Relaxed structures from a DFT study of Pt on Ir's site at the 1/2⟨110⟩ edge dislocation in Ir (Fm-3m)

They can include metastable forms and reference structures, such as a clean host or a free molecule. Learned potentials proposed many of the starting structures, and made any amorphous part.

The defect in the dipole's cell (Ir743Pt), relaxed in PBEsol with the first 502 atoms held:
744
Lattice="42.242 0 0 0.0701 26.5451 2.3458 0 0 9.383" pbc="T T T"
Ir 19.674 1.133 0.743
Ir 16.853 1.278 0.72
Ir 14.026 1.4 0.69
Ir 28.224 7.383 0.734
Ir 30.926 7.353 0.733
Ir 33.63 7.372 0.733
Ir 36.332 7.435 0.734
Ir 25.526 7.457 0.736
Ir 39.026 7.532 0.736
Ir 22.84 7.565 0.741
Ir 41.702 7.654 0.747
Ir 30.897 0.72 0.81
Ir 33.708 0.748 0.805
Ir 28.086 0.762 0.802
Ir 36.507 0.834 0.788
Ir 25.286 0.861 0.784
Ir 22.484 0.992 0.763
Ir 39.303 0.955 0.769
Ir 42.103 1.085 0.75
Ir 20.177 7.7 0.76
Ir 2.107 7.796 0.775
Ir 17.555 7.863 0.803
Ir 4.707 7.96 0.83
Ir 7.276 8.044 0.896
Ir 9.841 8.022 0.949
Ir 12.414 8.031 0.931
Ir 14.977 8.009 0.867
Ir 6.8 3.602 1.431
Ir 9.733 3.622 1.377
Ir 12.665 3.618 1.392
Ir 26.747 3.003 1.547
Ir 23.969 3.109 1.533
Ir 37.836 3.08 1.538
Ir 21.181 3.238 1.515
Ir 40.616 3.198 1.523
Ir 1.162 3.329 1.503
Ir 18.383 3.382 1.49
Ir 3.962 3.468 1.474
Ir 15.565 3.534 1.456
Ir 26.924 9.634 1.507
Ir 29.598 9.582 1.502
Ir 32.273 9.576 1.502
Ir 34.949 9.616 1.505
Ir 24.257 9.728 1.515
Ir 37.622 9.698 1.511
Ir 40.283 9.813 1.522
Ir 0.686 9.95 1.541
Ir 21.604 9.854 1.529
Ir 32.251 16.246 1.454
Ir 27.051 16.293 1.478
Ir 29.657 16.252 1.456
Ir 34.857 16.272 1.474
Ir 24.436 16.409 1.514
Ir 37.472 16.372 1.509
Ir 21.813 16.566 1.547
Ir 29.52 2.937 1.554
Ir 32.292 2.931 1.555
Ir 35.063 2.984 1.55
Ir 18.97 10.005 1.554
Ir 13.737 10.248 1.623
Ir 16.351 10.158 1.589
Ir 19.172 16.71 1.567
Ir 8.284 5.759 2.011
Ir 11.192 5.761 1.983
Ir 14.15 5.728 2.069
Ir 30.959 18.503 2.138
Ir 17.116 5.632 2.23
Ir 5.264 5.703 2.182
Ir 25.824 18.547 2.247
Ir 28.391 18.484 2.179
Ir 33.528 18.474 2.174
Ir 36.094 18.517 2.24
Ir 30.916 5.138 2.314
Ir 25.435 5.249 2.306
Ir 28.178 5.171 2.312
Ir 33.652 5.159 2.313
Ir 36.393 5.227 2.308
Ir 39.138 5.327 2.3
Ir 22.684 5.359 2.296
Ir 41.892 5.447 2.288
Ir 19.923 5.49 2.277
Ir 2.424 5.579 2.26
Ir 28.289 11.823 2.272
Ir 30.942 11.795 2.265
Ir 33.597 11.81 2.27
Ir 25.635 11.898 2.285
Ir 36.253 11.873 2.282
Ir 22.99 12.017 2.301
Ir 38.904 11.98 2.296
Ir 20.355 12.164 2.323
Ir 23.235 18.714 2.306
Ir 20.597 18.867 2.339
Ir 21.048 25.434 2.341
Ir 18.241 25.573 2.321
Ir 17.726 12.317 2.352
Ir 29.523 25.076 2.418
Ir 32.396 25.071 2.42
Ir 35.229 25.132 2.395
Ir 26.69 25.154 2.39
Ir 23.864 25.29 2.364
Ir 38.052 25.254 2.368
Ir 29.635 14.025 3.025
Ir 32.262 14.019 3.023
Ir 27.004 14.073 3.048
Ir 34.894 14.053 3.044
Ir 26.686 0.806 3.139
Ir 35.109 0.785 3.143
Ir 23.885 0.924 3.119
Ir 37.904 0.892 3.124
Ir 40.702 1.019 3.105
Ir 21.08 1.062 3.099
Ir 18.266 1.205 3.077
Ir 15.44 1.345 3.052
Ir 26.874 7.415 3.08
Ir 29.575 7.362 3.079
Ir 32.278 7.357 3.079
Ir 34.981 7.399 3.079
Ir 24.181 7.507 3.083
Ir 37.68 7.48 3.08
Ir 21.505 7.63 3.094
Ir 40.367 7.59 3.086
Ir 0.788 7.722 3.104
Ir 18.86 7.777 3.123
Ir 3.413 7.877 3.145
Ir 37.529 14.145 3.074
Ir 24.372 14.179 3.08
Ir 21.742 14.33 3.109
Ir 19.109 14.479 3.132
Ir 19.435 21.139 3.143
Ir 29.49 0.733 3.153
Ir 32.305 0.725 3.155
Ir 16.264 7.949 3.179
Ir 5.994 8.019 3.209
Ir 13.695 8.034 3.247
Ir 36.879 20.834 3.233
Ir 25.017 20.865 3.222
Ir 22.2 21.005 3.166
Ir 8.557 8.041 3.273
Ir 11.129 8.018 3.297
Ir 28.017 20.781 3.396
Ir 33.872 20.767 3.407
Ir 30.95 20.757 3.455
Ir 8.262 3.624 3.741
Ir 11.193 3.619 3.722
Ir 19.783 3.308 3.849
Ir 2.56 3.398 3.836
Ir 5.374 3.54 3.803
Ir 16.979 3.456 3.82
Ir 14.134 3.597 3.773
Ir 28.261 9.602 3.85
Ir 30.936 9.573 3.847
Ir 33.611 9.59 3.849
Ir 30.954 16.247 3.798
Ir 25.744 16.341 3.842
Ir 28.356 16.264 3.81
Ir 33.552 16.252 3.807
Ir 36.164 16.313 3.837
Ir 30.906 2.926 3.9
Ir 28.134 2.964 3.897
Ir 33.677 2.951 3.899
Ir 36.449 3.028 3.89
Ir 25.36 3.052 3.886
Ir 39.225 3.137 3.877
Ir 22.576 3.172 3.871
Ir 42.009 3.262 3.859
Ir 25.59 9.676 3.856
Ir 36.286 9.652 3.853
Ir 22.928 9.787 3.867
Ir 38.954 9.752 3.861
Ir 20.285 9.927 3.886
Ir 41.608 9.879 3.876
Ir 17.659 10.085 3.916
Ir 38.783 16.446 3.872
Ir 23.126 16.487 3.878
Ir 20.495 16.641 3.904
Ir 17.845 16.773 3.92
Ir 20.944 23.258 3.926
Ir 18.154 23.39 3.906
Ir 15.043 10.213 3.953
Ir 35.338 22.936 3.996
Ir 26.57 22.961 3.989
Ir 23.743 23.113 3.952
Ir 38.165 23.075 3.957
Ir 29.488 22.9 4.053
Ir 32.415 22.896 4.056
Ir 9.744 5.763 4.33
Ir 6.777 5.737 4.43
Ir 12.648 5.752 4.35
Ir 15.676 5.691 4.517
Ir 29.673 18.494 4.498
Ir 32.246 18.492 4.493
Ir 24.061 5.301 4.647
Ir 37.765 5.274 4.65
Ir 21.305 5.423 4.634
Ir 40.514 5.385 4.641
Ir 1.031 5.513 4.623
Ir 3.833 5.646 4.58
Ir 18.526 5.561 4.604
Ir 29.616 11.803 4.613
Ir 32.269 11.797 4.612
Ir 34.925 11.836 4.621
Ir 26.962 11.855 4.624
Ir 37.58 11.921 4.634
Ir 24.311 11.953 4.638
Ir 27.109 18.498 4.558
Ir 34.81 18.48 4.551
Ir 24.535 18.626 4.624
Ir 37.382 18.587 4.618
Ir 29.547 5.148 4.66
Ir 32.284 5.142 4.66
Ir 26.807 5.205 4.655
Ir 35.022 5.188 4.657
Ir 40.225 12.045 4.651
Ir 21.671 12.089 4.657
Ir 19.04 12.241 4.683
Ir 16.41 12.382 4.713
Ir 21.922 18.794 4.672
Ir 19.265 18.933 4.693
Ir 25.277 25.217 4.721
Ir 36.641 25.188 4.726
Ir 39.46 25.323 4.703
Ir 22.454 25.363 4.698
Ir 19.644 25.504 4.677
Ir 16.84 25.638 4.656
Ir 28.104 25.104 4.752
Ir 30.959 25.069 4.769
Ir 33.817 25.09 4.755
Ir 19.675 1.132 5.434
Ir 42.103 1.085 5.442
Ir 16.853 1.279 5.411
Ir 14.027 1.4 5.381
Ir 28.224 7.383 5.425
Ir 30.926 7.353 5.424
Ir 33.63 7.372 5.425
Ir 36.332 7.435 5.425
Ir 25.526 7.457 5.427
Ir 39.026 7.532 5.428
Ir 22.84 7.565 5.433
Ir 41.702 7.653 5.439
Ir 28.32 14.043 5.38
Ir 30.949 14.017 5.367
Ir 33.577 14.03 5.377
Ir 25.687 14.118 5.41
Ir 36.212 14.091 5.404
Ir 38.845 14.211 5.434
Ir 23.057 14.252 5.441
Ir 30.897 0.719 5.501
Ir 33.708 0.748 5.496
Ir 28.086 0.762 5.494
Ir 36.507 0.834 5.479
Ir 25.286 0.861 5.475
Ir 22.484 0.992 5.455
Ir 39.303 0.955 5.46
Ir 20.177 7.7 5.451
Ir 2.107 7.796 5.467
Ir 17.555 7.863 5.494
Ir 4.706 7.96 5.521
Ir 20.427 14.406 5.467
Ir 17.789 14.546 5.487
Ir 23.603 20.935 5.532
Ir 38.296 20.897 5.538
Ir 20.814 21.075 5.497
Ir 18.057 21.2 5.483
Ir 7.276 8.044 5.588
Ir 9.841 8.022 5.641
Ir 12.414 8.031 5.622
Ir 14.977 8.009 5.559
Ir 26.485 20.814 5.643
Ir 35.393 20.793 5.664
Ir 29.5 20.763 5.789
Ir 32.4 20.757 5.793
Ir 15.564 3.534 6.148
Ir 6.8 3.602 6.122
Ir 9.733 3.622 6.068
Ir 12.665 3.618 6.084
Ir 32.252 16.246 6.146
Ir 29.657 16.252 6.147
Ir 29.52 2.937 6.245
Ir 32.292 2.931 6.246
Ir 26.747 3.003 6.238
Ir 35.063 2.984 6.241
Ir 23.969 3.109 6.225
Ir 37.836 3.08 6.229
Ir 21.181 3.238 6.207
Ir 40.616 3.198 6.214
Ir 1.162 3.329 6.194
Ir 18.384 3.381 6.181
Ir 3.962 3.468 6.166
Ir 26.924 9.634 6.198
Ir 29.598 9.582 6.194
Ir 32.273 9.576 6.193
Ir 34.949 9.616 6.197
Ir 24.257 9.728 6.206
Ir 37.622 9.698 6.203
Ir 40.283 9.813 6.213
Ir 0.686 9.95 6.232
Ir 21.604 9.854 6.221
Ir 18.97 10.005 6.245
Ir 27.051 16.293 6.17
Ir 34.857 16.272 6.165
Ir 24.436 16.409 6.206
Ir 37.472 16.372 6.201
Ir 21.813 16.566 6.238
Ir 13.737 10.248 6.314
Ir 16.351 10.158 6.28
Ir 19.172 16.71 6.259
Ir 25.15 23.037 6.315
Ir 36.757 23.004 6.319
Ir 22.343 23.187 6.283
Ir 19.548 23.326 6.261
Ir 28.011 22.911 6.367
Ir 30.954 22.9 6.408
Ir 33.889 22.899 6.375
Ir 8.284 5.759 6.702
Ir 11.192 5.761 6.675
Ir 14.15 5.728 6.76
Ir 30.959 18.503 6.829
Ir 17.116 5.632 6.922
Ir 5.264 5.703 6.873
Ir 25.824 18.547 6.938
Ir 28.391 18.484 6.871
Ir 33.528 18.475 6.865
Ir 36.094 18.518 6.931
Ir 30.916 5.138 7.006
Ir 25.435 5.249 6.998
Ir 28.178 5.17 7.004
Ir 33.652 5.159 7.005
Ir 36.393 5.227 7
Ir 39.138 5.327 6.992
Ir 22.684 5.359 6.987
Ir 41.892 5.447 6.98
Ir 19.923 5.49 6.968
Ir 2.424 5.579 6.952
Ir 28.289 11.823 6.963
Ir 30.942 11.795 6.957
Ir 33.597 11.81 6.962
Ir 25.635 11.898 6.976
Ir 36.253 11.873 6.973
Ir 22.99 12.017 6.993
Ir 38.904 11.98 6.988
Ir 20.355 12.164 7.015
Ir 17.726 12.317 7.043
Ir 23.235 18.714 6.997
Ir 20.597 18.867 7.031
Ir 21.048 25.434 7.033
Ir 18.241 25.573 7.013
Ir 29.523 25.076 7.109
Ir 32.396 25.071 7.111
Ir 35.229 25.132 7.087
Ir 26.691 25.154 7.082
Ir 23.864 25.29 7.055
Ir 38.052 25.254 7.06
Ir 15.44 1.345 7.743
Ir 29.635 14.025 7.717
Ir 32.262 14.019 7.715
Ir 27.004 14.073 7.74
Ir 34.894 14.053 7.735
Ir 29.49 0.733 7.845
Ir 32.305 0.726 7.846
Ir 26.686 0.806 7.831
Ir 35.109 0.785 7.834
Ir 23.885 0.924 7.811
Ir 37.904 0.892 7.816
Ir 40.702 1.019 7.797
Ir 21.08 1.062 7.791
Ir 18.266 1.205 7.769
Ir 26.874 7.415 7.772
Ir 29.575 7.362 7.77
Ir 32.278 7.357 7.77
Ir 34.981 7.399 7.771
Ir 24.181 7.507 7.775
Ir 37.68 7.48 7.772
Ir 21.505 7.63 7.786
Ir 40.367 7.59 7.777
Ir 0.788 7.722 7.796
Ir 18.86 7.777 7.815
Ir 3.413 7.877 7.837
Ir 37.529 14.145 7.766
Ir 24.372 14.179 7.771
Ir 21.742 14.33 7.801
Ir 19.109 14.479 7.824
Ir 19.435 21.139 7.835
Ir 16.264 7.949 7.87
Ir 5.994 8.019 7.9
Ir 13.695 8.034 7.938
Ir 36.879 20.834 7.925
Ir 25.017 20.865 7.913
Ir 22.2 21.005 7.857
Ir 8.558 8.041 7.964
Ir 11.129 8.018 7.988
Ir 28.017 20.781 8.088
Ir 30.95 20.757 8.147
Ir 33.872 20.767 8.099
Ir 8.262 3.625 8.433
Ir 11.194 3.619 8.413
Ir 19.783 3.308 8.541
Ir 2.56 3.398 8.527
Ir 5.374 3.54 8.494
Ir 16.979 3.456 8.511
Ir 14.134 3.597 8.465
Ir 28.261 9.602 8.542
Ir 30.935 9.573 8.539
Ir 33.611 9.59 8.54
Ir 25.59 9.676 8.547
Ir 36.286 9.652 8.545
Ir 30.954 16.247 8.49
Ir 25.744 16.341 8.533
Ir 28.356 16.264 8.501
Ir 33.552 16.252 8.499
Ir 36.164 16.312 8.528
Ir 30.906 2.926 8.592
Ir 28.134 2.964 8.589
Ir 33.677 2.951 8.591
Ir 36.449 3.028 8.582
Ir 25.359 3.052 8.578
Ir 39.225 3.137 8.568
Ir 22.576 3.172 8.562
Ir 42.009 3.262 8.551
Ir 22.928 9.787 8.558
Ir 38.954 9.752 8.553
Ir 20.285 9.927 8.577
Ir 41.608 9.879 8.567
Ir 17.659 10.085 8.608
Ir 15.043 10.213 8.644
Ir 38.783 16.446 8.564
Ir 23.126 16.487 8.569
Ir 20.495 16.641 8.596
Ir 17.845 16.773 8.612
Ir 23.743 23.113 8.644
Ir 38.165 23.075 8.649
Ir 20.944 23.258 8.617
Ir 18.154 23.39 8.598
Ir 29.487 22.9 8.744
Ir 32.415 22.896 8.747
Ir 35.338 22.936 8.687
Ir 26.57 22.961 8.68
Ir 9.744 5.764 9.022
Ir 12.648 5.752 9.041
Ir 6.776 5.737 9.122
Ir 15.676 5.691 9.209
Ir 27.109 18.498 9.25
Ir 29.673 18.494 9.189
Ir 32.246 18.492 9.185
Ir 34.81 18.48 9.243
Ir 26.807 5.205 9.347
Ir 35.022 5.188 9.348
Ir 24.061 5.301 9.339
Ir 37.765 5.274 9.342
Ir 21.305 5.423 9.326
Ir 40.515 5.385 9.332
Ir 1.031 5.513 9.315
Ir 3.833 5.646 9.271
Ir 18.526 5.561 9.295
Ir 29.616 11.803 9.304
Ir 32.269 11.797 9.303
Ir 34.925 11.836 9.313
Ir 26.962 11.855 9.315
Ir 37.58 11.921 9.326
Ir 24.311 11.953 9.33
Ir 40.225 12.045 9.342
Ir 21.671 12.089 9.349
Ir 24.535 18.626 9.316
Ir 37.382 18.586 9.31
Ir 16.84 25.638 9.348
Ir 29.547 5.148 9.351
Ir 32.284 5.142 9.352
Ir 19.04 12.241 9.374
Ir 16.41 12.382 9.404
Ir 21.922 18.794 9.363
Ir 19.265 18.933 9.385
Ir 28.104 25.105 9.444
Ir 33.817 25.09 9.447
Ir 25.277 25.217 9.413
Ir 36.641 25.188 9.417
Ir 39.46 25.323 9.395
Ir 22.454 25.363 9.389
Ir 19.644 25.504 9.369
Ir 30.959 25.069 9.461
Ir 28.32 14.043 10.071
Ir 30.949 14.017 10.059
Ir 33.577 14.03 10.068
Ir 25.687 14.118 10.101
Ir 36.212 14.091 10.096
Ir 38.845 14.211 10.126
Ir 23.057 14.252 10.132
Ir 20.427 14.406 10.159
Ir 17.789 14.546 10.179
Ir 23.603 20.935 10.224
Ir 38.296 20.897 10.23
Ir 20.814 21.075 10.189
Ir 18.057 21.2 10.175
Ir 26.485 20.814 10.335
Ir 35.392 20.793 10.356
Ir 29.5 20.763 10.481
Ir 32.401 20.757 10.484
Ir 25.15 23.037 11.006
Ir 36.757 23.004 11.011
Ir 22.343 23.187 10.975
Ir 19.548 23.326 10.952
Ir 28.011 22.911 11.059
Ir 30.954 22.9 11.099
Ir 33.889 22.899 11.067
Ir 2.668 1.22 0.731
Ir 5.489 1.353 0.706
Ir 8.315 1.44 0.677
Ir 11.181 1.45 0.669
Ir 40.095 16.522 1.542
Ir 3.313 10.1 1.57
Ir 5.931 10.222 1.606
Ir 8.541 10.27 1.633
Ir 11.137 10.271 1.638
Ir 0.49 16.663 1.564
Ir 3.145 16.786 1.577
Ir 16.514 16.828 1.579
Ir 5.809 16.863 1.58
Ir 8.501 16.92 1.584
Ir 11.172 16.945 1.589
Ir 13.845 16.908 1.586
Ir 41.544 12.114 2.315
Ir 1.936 12.26 2.339
Ir 38.678 18.672 2.3
Ir 41.313 18.822 2.337
Ir 40.863 25.39 2.347
Ir 1.423 25.523 2.328
Ir 4.22 25.649 2.309
Ir 15.441 25.697 2.3
Ir 7.017 25.75 2.291
Ir 9.824 25.8 2.282
Ir 12.639 25.779 2.285
Ir 4.569 12.394 2.368
Ir 15.094 12.433 2.383
Ir 7.204 12.474 2.398
Ir 9.835 12.501 2.415
Ir 12.462 12.49 2.409
Ir 1.739 18.95 2.352
Ir 17.927 18.994 2.352
Ir 4.409 19.054 2.356
Pt 7.129 19.133 2.358
Ir 15.233 19.091 2.356
Ir 9.851 19.166 2.358
Ir 12.534 19.152 2.358
Ir 6.901 1.406 3.035
Ir 12.613 1.438 3.023
Ir 9.742 1.451 3.015
Ir 1.262 1.154 3.087
Ir 4.077 1.289 3.065
Ir 40.161 14.284 3.102
Ir 0.554 14.43 3.126
Ir 3.196 14.56 3.144
Ir 16.466 14.604 3.149
Ir 0.224 21.095 3.146
Ir 2.976 21.212 3.135
Ir 5.712 21.322 3.133
Ir 13.939 21.339 3.126
Ir 16.683 21.254 3.132
Ir 8.476 21.385 3.128
Ir 11.203 21.381 3.123
Ir 5.848 14.657 3.158
Ir 8.506 14.712 3.168
Ir 11.16 14.723 3.171
Ir 13.813 14.687 3.163
Ir 39.701 20.963 3.17
Ir 2.001 10.024 3.9
Ir 4.623 10.17 3.934
Ir 41.412 16.594 3.9
Ir 1.817 16.728 3.917
Ir 4.484 16.84 3.925
Ir 7.155 16.896 3.944
Ir 9.83 16.948 3.933
Ir 12.508 16.932 3.934
Ir 15.18 16.873 3.929
Ir 40.962 23.214 3.93
Ir 1.505 23.343 3.911
Ir 4.287 23.457 3.896
Ir 15.375 23.501 3.892
Ir 7.058 23.55 3.885
Ir 9.828 23.591 3.882
Ir 12.603 23.576 3.883
Ir 7.238 10.256 3.968
Ir 9.84 10.274 3.984
Ir 12.435 10.264 3.979
Ir 5.618 25.705 4.646
Ir 14.04 25.745 4.637
Ir 8.419 25.783 4.631
Ir 11.23 25.796 4.627
Ir 0.62 12.187 4.672
Ir 3.252 12.332 4.699
Ir 5.886 12.442 4.729
Ir 13.777 12.468 4.744
Ir 39.99 18.75 4.668
Ir 0.4 18.888 4.693
Ir 3.08 19.006 4.704
Ir 16.582 19.047 4.701
Ir 5.768 19.097 4.719
Ir 13.887 19.127 4.703
Ir 8.49 19.154 4.719
Ir 11.185 19.165 4.707
Ir 42.266 25.457 4.684
Ir 2.824 25.586 4.664
Ir 8.521 12.494 4.755
Ir 11.148 12.501 4.761
Ir 2.668 1.22 5.421
Ir 5.489 1.353 5.398
Ir 8.315 1.439 5.368
Ir 11.181 1.45 5.36
Ir 41.478 14.357 5.46
Ir 1.874 14.498 5.481
Ir 4.521 14.616 5.497
Ir 7.177 14.696 5.508
Ir 9.833 14.724 5.517
Ir 12.486 14.711 5.514
Ir 15.14 14.651 5.502
Ir 41.088 21.03 5.501
Ir 1.602 21.155 5.486
Ir 4.349 21.264 5.477
Ir 7.094 21.341 5.466
Ir 15.31 21.301 5.474
Ir 9.834 21.382 5.468
Ir 12.57 21.367 5.469
Ir 40.095 16.521 6.233
Ir 2.895 23.404 6.25
Ir 16.764 23.45 6.244
Ir 5.673 23.509 6.236
Ir 13.988 23.544 6.232
Ir 8.444 23.579 6.228
Ir 11.217 23.593 6.229
Ir 3.313 10.1 6.262
Ir 5.931 10.223 6.298
Ir 8.54 10.271 6.325
Ir 11.136 10.271 6.33
Ir 0.492 16.664 6.255
Ir 3.147 16.786 6.268
Ir 16.514 16.827 6.271
Ir 5.817 16.879 6.278
Ir 8.495 16.935 6.282
Ir 11.171 16.944 6.281
Ir 13.845 16.908 6.277
Ir 39.564 23.145 6.288
Ir 0.114 23.28 6.266
Ir 41.545 12.115 7.007
Ir 1.936 12.261 7.031
Ir 38.68 18.671 6.992
Ir 41.312 18.822 7.028
Ir 1.737 18.95 7.044
Ir 17.926 18.994 7.044
Ir 4.43 19.057 7.048
Ir 7.128 19.131 7.049
Ir 15.234 19.091 7.048
Ir 9.829 19.166 7.05
Ir 12.537 19.152 7.049
Ir 40.863 25.39 7.038
Ir 1.424 25.523 7.019
Ir 4.22 25.649 7.001
Ir 7.017 25.748 6.984
Ir 15.441 25.697 6.992
Ir 9.824 25.799 6.973
Ir 12.638 25.779 6.976
Ir 4.569 12.394 7.059
Ir 15.094 12.433 7.075
Ir 7.204 12.478 7.088
Ir 9.835 12.502 7.106
Ir 12.462 12.49 7.101
Ir 6.901 1.405 7.727
Ir 12.611 1.437 7.714
Ir 9.741 1.451 7.707
Ir 1.263 1.153 7.778
Ir 4.077 1.289 7.756
Ir 40.161 14.284 7.794
Ir 0.554 14.429 7.817
Ir 3.195 14.56 7.834
Ir 16.466 14.604 7.841
Ir 5.848 14.66 7.849
Ir 0.225 21.095 7.837
Ir 2.977 21.213 7.827
Ir 5.723 21.309 7.817
Ir 13.939 21.339 7.817
Ir 16.683 21.254 7.823
Ir 8.464 21.37 7.812
Ir 11.202 21.381 7.814
Ir 8.505 14.714 7.86
Ir 11.16 14.722 7.862
Ir 13.813 14.687 7.854
Ir 39.7 20.964 7.861
Ir 2.001 10.023 8.591
Ir 4.623 10.17 8.625
Ir 41.412 16.594 8.591
Ir 1.817 16.728 8.609
Ir 4.48 16.837 8.618
Ir 7.156 16.916 8.628
Ir 9.834 16.945 8.627
Ir 12.508 16.932 8.625
Ir 15.18 16.873 8.62
Ir 40.962 23.214 8.622
Ir 1.506 23.343 8.602
Ir 4.284 23.459 8.588
Ir 7.058 23.547 8.579
Ir 15.375 23.502 8.583
Ir 9.831 23.594 8.573
Ir 12.602 23.575 8.574
Ir 7.238 10.256 8.66
Ir 9.84 10.274 8.675
Ir 12.435 10.264 8.67
Ir 5.618 25.705 9.337
Ir 14.04 25.745 9.328
Ir 8.419 25.783 9.321
Ir 11.232 25.798 9.319
Ir 0.62 12.187 9.364
Ir 3.253 12.334 9.391
Ir 5.886 12.441 9.42
Ir 8.521 12.493 9.445
Ir 13.777 12.468 9.436
Ir 39.99 18.75 9.36
Ir 0.4 18.889 9.383
Ir 3.08 19.006 9.39
Ir 16.582 19.047 9.392
Ir 5.767 19.098 9.379
Ir 13.887 19.127 9.394
Ir 8.49 19.155 9.379
Ir 11.185 19.165 9.392
Ir 42.265 25.457 9.375
Ir 2.822 25.587 9.356
Ir 11.148 12.503 9.453
Ir 7.095 21.36 10.15
Ir 41.478 14.357 10.152
Ir 1.873 14.497 10.172
Ir 4.522 14.619 10.188
Ir 7.177 14.69 10.2
Ir 9.831 14.727 10.209
Ir 12.487 14.711 10.205
Ir 15.14 14.651 10.193
Ir 41.088 21.03 10.192
Ir 1.602 21.156 10.177
Ir 4.354 21.261 10.17
Ir 15.31 21.301 10.165
Ir 9.83 21.379 10.161
Ir 12.569 21.366 10.16
Ir 2.896 23.403 10.94
Ir 16.764 23.45 10.936
Ir 5.671 23.511 10.927
Ir 13.988 23.544 10.923
Ir 8.445 23.581 10.919
Ir 11.216 23.593 10.919
Ir 39.565 23.145 10.98
Ir 0.115 23.28 10.957
